Relaxed structures from a DFT study of CH3C adsorbed on Hf/N-terminated HfN(100)

They can include metastable forms and reference structures, such as a clean host or a free molecule. Learned potentials proposed many of the starting structures, and made any amorphous part.

A slab (C2H3Hf40N40), relaxed in rev-vdW-DF2 with the first 40 atoms held:
85
Lattice="10.1277 0 0 0 10.1277 0 0 0 22.5" pbc="T T F"
N 0.01 0 6
Hf 5.074 0 6
N 3.048 1.013 6
Hf 8.112 1.013 6
Hf 1.023 2.026 6
N 6.087 2.026 6
Hf 4.061 3.038 6
N 9.125 3.038 6
N 2.035 4.051 6
Hf 7.099 4.051 6
Hf 0.01 5.064 6
N 5.074 5.064 6
Hf 3.048 6.077 6
N 8.112 6.077 6
N 1.023 7.089 6
Hf 6.087 7.089 6
N 4.061 8.102 6
Hf 9.125 8.102 6
Hf 2.035 9.115 6
N 7.099 9.115 6
Hf 0.01 0 8.265
N 5.074 0 8.265
Hf 3.048 1.013 8.265
N 8.112 1.013 8.265
N 1.023 2.026 8.265
Hf 6.087 2.026 8.265
N 4.061 3.038 8.265
Hf 9.125 3.038 8.265
Hf 2.035 4.051 8.265
N 7.099 4.051 8.265
N 0.01 5.064 8.265
Hf 5.074 5.064 8.265
N 3.048 6.077 8.265
Hf 8.112 6.077 8.265
Hf 1.023 7.089 8.265
N 6.087 7.089 8.265
Hf 4.061 8.102 8.265
N 9.125 8.102 8.265
N 2.035 9.115 8.265
Hf 7.099 9.115 8.265
Hf 5.074 0.004 10.533
N 3.047 1.016 10.546
Hf 8.111 1.005 10.533
Hf 1.019 2.021 10.52
N 6.085 2.033 10.543
Hf 4.066 3.042 10.52
Hf 7.104 4.057 10.52
Hf 0.009 5.076 10.509
Hf 3.045 6.082 10.518
Hf 6.092 7.084 10.53
Hf 2.03 9.107 10.532
N 7.101 9.107 10.548
N 9.127 3.044 10.551
N 2.036 4.049 10.555
N 5.072 5.061 10.56
N 8.112 6.078 10.591
N 1.025 7.088 10.591
N 4.062 8.104 10.558
Hf 9.133 8.075 10.559
N 0.009 10.119 10.551
Hf 0.038 0.081 12.694
Hf 3.066 1.012 12.706
Hf 6.084 2.036 12.703
Hf 9.123 3.028 12.696
Hf 2.042 4.028 12.703
Hf 5.066 5.065 12.715
Hf 4.056 8.107 12.711
Hf 7.021 9.174 12.693
N 4.067 3.044 12.85
N 0.031 4.999 12.751
Hf 8.117 6.037 12.817
Hf 1.047 7.052 12.817
N 6.094 7.101 12.841
N 9.096 8.178 12.763
N 2.017 9.116 12.842
N 5.056 0.01 12.879
N 8.109 1.015 12.859
N 1.033 2.036 12.857
N 7.101 4.057 12.857
N 3.046 6.073 12.858
C 9.332 7.493 14.075
C 9.039 8.348 15.292
H 7.98 8.694 15.37
H 9.671 9.264 15.377
H 9.231 7.769 16.209

A slab (C2H3Hf40N40), relaxed in rev-vdW-DF2 with the first 40 atoms held:
85
Lattice="10.1277 0 0 0 10.1277 0 0 0 22.5" pbc="T T F"
N 0.01 0 6
Hf 5.074 0 6
N 3.048 1.013 6
Hf 8.112 1.013 6
Hf 1.023 2.026 6
N 6.087 2.026 6
Hf 4.061 3.038 6
N 9.125 3.038 6
N 2.035 4.051 6
Hf 7.099 4.051 6
Hf 0.01 5.064 6
N 5.074 5.064 6
Hf 3.048 6.077 6
N 8.112 6.077 6
N 1.023 7.089 6
Hf 6.087 7.089 6
N 4.061 8.102 6
Hf 9.125 8.102 6
Hf 2.035 9.115 6
N 7.099 9.115 6
Hf 0.01 0 8.265
N 5.074 0 8.265
Hf 3.048 1.013 8.265
N 8.112 1.013 8.265
N 1.023 2.026 8.265
Hf 6.087 2.026 8.265
N 4.061 3.038 8.265
Hf 9.125 3.038 8.265
Hf 2.035 4.051 8.265
N 7.099 4.051 8.265
N 0.01 5.064 8.265
Hf 5.074 5.064 8.265
N 3.048 6.077 8.265
Hf 8.112 6.077 8.265
Hf 1.023 7.089 8.265
N 6.087 7.089 8.265
Hf 4.061 8.102 8.265
N 9.125 8.102 8.265
N 2.035 9.115 8.265
Hf 7.099 9.115 8.265
Hf 5.068 0.005 10.53
Hf 8.116 1.007 10.518
Hf 1.023 2.013 10.509
Hf 4.056 3.032 10.52
Hf 7.094 4.047 10.52
Hf 0.014 5.068 10.52
N 5.076 5.056 10.543
Hf 3.05 6.085 10.533
N 8.113 6.073 10.546
Hf 6.087 7.085 10.533
N 4.06 8.11 10.548
Hf 9.131 8.11 10.532
N 0.007 0.002 10.591
N 3.049 1.012 10.592
N 6.088 2.028 10.56
N 9.125 3.041 10.555
N 2.033 4.045 10.551
N 1.024 7.098 10.55
Hf 2.027 9.142 10.559
N 7.099 9.113 10.558
Hf 6.095 2.024 12.715
Hf 9.119 3.061 12.703
Hf 2.038 4.061 12.696
Hf 5.076 5.053 12.703
Hf 8.095 6.077 12.706
Hf 0.995 7.008 12.694
Hf 4.139 8.043 12.694
Hf 7.104 9.11 12.711
Hf 10.114 0.037 12.816
Hf 3.044 1.052 12.818
N 1.002 2.09 12.751
N 7.094 4.045 12.85
N 9.144 8.101 12.842
N 2.063 9.038 12.764
N 5.067 10.116 12.841
N 8.114 1.016 12.858
N 4.059 3.032 12.857
N 0 5.053 12.858
N 3.051 6.074 12.859
N 6.105 7.08 12.878
C 1.829 9.725 14.075
C 2.111 8.868 15.293
H 1.474 7.954 15.372
H 3.167 8.514 15.375
H 1.918 9.445 16.211

A slab (C2H3Hf40N40), relaxed in rev-vdW-DF2 with the first 40 atoms held:
85
Lattice="10.1277 0 0 0 10.1277 0 0 0 22.5" pbc="T T F"
N 0.01 0 6
Hf 5.074 0 6
N 3.048 1.013 6
Hf 8.112 1.013 6
Hf 1.023 2.026 6
N 6.087 2.026 6
Hf 4.061 3.038 6
N 9.125 3.038 6
N 2.035 4.051 6
Hf 7.099 4.051 6
Hf 0.01 5.064 6
N 5.074 5.064 6
Hf 3.048 6.077 6
N 8.112 6.077 6
N 1.023 7.089 6
Hf 6.087 7.089 6
N 4.061 8.102 6
Hf 9.125 8.102 6
Hf 2.035 9.115 6
N 7.099 9.115 6
Hf 0.01 0 8.265
N 5.074 0 8.265
Hf 3.048 1.013 8.265
N 8.112 1.013 8.265
N 1.023 2.026 8.265
Hf 6.087 2.026 8.265
N 4.061 3.038 8.265
Hf 9.125 3.038 8.265
Hf 2.035 4.051 8.265
N 7.099 4.051 8.265
N 0.01 5.064 8.265
Hf 5.074 5.064 8.265
N 3.048 6.077 8.265
Hf 8.112 6.077 8.265
Hf 1.023 7.089 8.265
N 6.087 7.089 8.265
Hf 4.061 8.102 8.265
N 9.125 8.102 8.265
N 2.035 9.115 8.265
Hf 7.099 9.115 8.265
Hf 8.112 1.017 10.533
Hf 1.021 2.018 10.533
N 6.086 2.029 10.546
Hf 4.057 3.034 10.52
N 9.123 3.046 10.543
Hf 7.105 4.055 10.52
Hf 0.015 5.07 10.52
Hf 3.048 6.089 10.509
Hf 6.083 7.095 10.518
Hf 9.131 8.097 10.53
N 0.011 10.12 10.548
Hf 5.068 10.12 10.532
N 3.048 1.004 10.551
N 2.038 4.057 10.551
N 5.074 5.062 10.555
N 8.111 6.074 10.561
N 1.023 7.091 10.591
N 4.064 8.101 10.591
Hf 2.044 9.088 10.559
N 7.1 9.117 10.558
Hf 10.06 0.059 12.693
Hf 3.077 1.094 12.694
Hf 6.104 2.025 12.706
Hf 9.123 3.049 12.703
Hf 2.034 4.041 12.696
Hf 5.08 5.041 12.703
Hf 8.104 6.078 12.715
Hf 7.095 9.12 12.711
N 5.056 0.001 12.842
N 7.105 4.057 12.85
N 3.07 6.012 12.751
Hf 1.028 7.05 12.817
Hf 4.086 8.065 12.817
N 9.133 8.114 12.841
N 2.007 9.191 12.764
N 8.094 1.023 12.879
N 1.02 2.028 12.858
N 4.071 3.049 12.857
N 0.012 5.07 12.857
N 6.085 7.086 12.858
C 2.244 8.505 14.076
C 1.952 9.36 15.293
H 2.582 0.151 15.376
H 0.893 9.704 15.373
H 2.148 8.783 16.21

A slab (C2H3Hf40N40), relaxed in rev-vdW-DF2 with the first 40 atoms held:
85
Lattice="10.1277 0 0 0 10.1277 0 0 0 22.5" pbc="T T F"
N 0.01 0 6
Hf 5.074 0 6
N 3.048 1.013 6
Hf 8.112 1.013 6
Hf 1.023 2.026 6
N 6.087 2.026 6
Hf 4.061 3.038 6
N 9.125 3.038 6
N 2.035 4.051 6
Hf 7.099 4.051 6
Hf 0.01 5.064 6
N 5.074 5.064 6
Hf 3.048 6.077 6
N 8.112 6.077 6
N 1.023 7.089 6
Hf 6.087 7.089 6
N 4.061 8.102 6
Hf 9.125 8.102 6
Hf 2.035 9.115 6
N 7.099 9.115 6
Hf 0.01 0 8.265
N 5.074 0 8.265
Hf 3.048 1.013 8.265
N 8.112 1.013 8.265
N 1.023 2.026 8.265
Hf 6.087 2.026 8.265
N 4.061 3.038 8.265
Hf 9.125 3.038 8.265
Hf 2.035 4.051 8.265
N 7.099 4.051 8.265
N 0.01 5.064 8.265
Hf 5.074 5.064 8.265
N 3.048 6.077 8.265
Hf 8.112 6.077 8.265
Hf 1.023 7.089 8.265
N 6.087 7.089 8.265
Hf 4.061 8.102 8.265
N 9.125 8.102 8.265
N 2.035 9.115 8.265
Hf 7.099 9.115 8.265
Hf 8.107 1.009 10.52
Hf 1.027 2.03 10.52
N 6.089 2.017 10.543
Hf 4.063 3.046 10.533
N 9.126 3.035 10.547
Hf 7.1 4.047 10.533
Hf 0.016 5.072 10.532
N 5.073 5.072 10.548
Hf 6.081 7.095 10.53
Hf 9.129 8.097 10.518
Hf 2.036 9.103 10.509
Hf 5.069 10.122 10.52
N 0.01 0.002 10.555
N 3.046 1.006 10.551
N 2.036 4.06 10.55
Hf 3.04 6.104 10.559
N 8.111 6.074 10.558
N 1.02 7.091 10.591
N 4.061 8.101 10.591
N 7.101 9.117 10.561
Hf 0.004 0.023 12.703
Hf 3.051 1.023 12.696
Hf 6.089 2.014 12.703
Hf 9.108 3.039 12.706
Hf 2.008 3.97 12.694
Hf 5.152 5.004 12.693
Hf 8.117 6.072 12.711
Hf 7.108 9.113 12.715
N 8.107 1.007 12.849
N 0.029 5.063 12.842
N 3.077 6 12.764
Hf 0.999 7.127 12.817
N 6.079 7.078 12.841
Hf 4.057 8.142 12.818
N 2.015 9.179 12.751
N 1.013 2.015 12.857
N 4.064 3.035 12.859
N 7.118 4.041 12.879
N 9.127 8.105 12.858
N 5.072 10.122 12.857
C 2.841 6.688 14.075
C 3.13 5.83 15.291
H 2.499 4.912 15.367
H 4.189 5.482 15.368
H 2.934 6.402 16.211
